Relaxed crystal structures

Cu13CrGe3S16 (P-43n), relaxed in r2SCAN:
{"group": "P-43n", "cell": {"a": 10.505}, "sites": [["Cu", "6c", 0.25, 0.5, 0], ["Cu", "8e", 0.251, 0.251, 0.251], ["Cu", "12f", 0.2557, 0, 0], ["Cr", "2a", 0, 0, 0], ["Ge", "6d", 0.25, 0, 0.5], ["S", "8e", 0.3795, 0.3795, 0.3795], ["S", "24i", 0.1226, 0.3734, 0.6287]]}

Co8GeS8 (Fm-3m), relaxed in r2SCAN:
{"group": "Fm-3m", "cell": {"a": 10.198}, "sites": [["Ge", "4b", 0.5, 0.5, 0.5], ["Co", "32f", 0.1262, 0.1262, 0.1262], ["S", "8c", 0.25, 0.25, 0.25], ["S", "24e", 0.2441, 0, 0]]}

Co11Pt4Ge (I4/mmm), relaxed in r2SCAN:
{"group": "I4/mmm", "cell": {"a": 7.246, "c": 7.509}, "sites": [["Ge", "2a", 0, 0, 0], ["Co", "2b", 0, 0, 0.5], ["Co", "4c", 0, 0.5, 0], ["Pt", "8h", 0.2462, 0.2462, 0], ["Co", "16n", 0, 0.2576, 0.2583]]}

Co10Ni5Pt4Ge (P4/mmm), relaxed in r2SCAN:
{"group": "P4/mmm", "cell": {"a": 3.633, "c": 18.062}, "sites": [["Ge", "1a", 0, 0, 0], ["Ni", "1c", 0.5, 0.5, 0], ["Ni", "4i", 0, 0.5, 0.0939], ["Pt", "2g", 0, 0, 0.1952], ["Co", "2h", 0.5, 0.5, 0.1967], ["Co", "4i", 0, 0.5, 0.2959], ["Pt", "2g", 0, 0, 0.3984], ["Co", "2h", 0.5, 0.5, 0.3979], ["Co", "2e", 0, 0.5, 0.5]]}
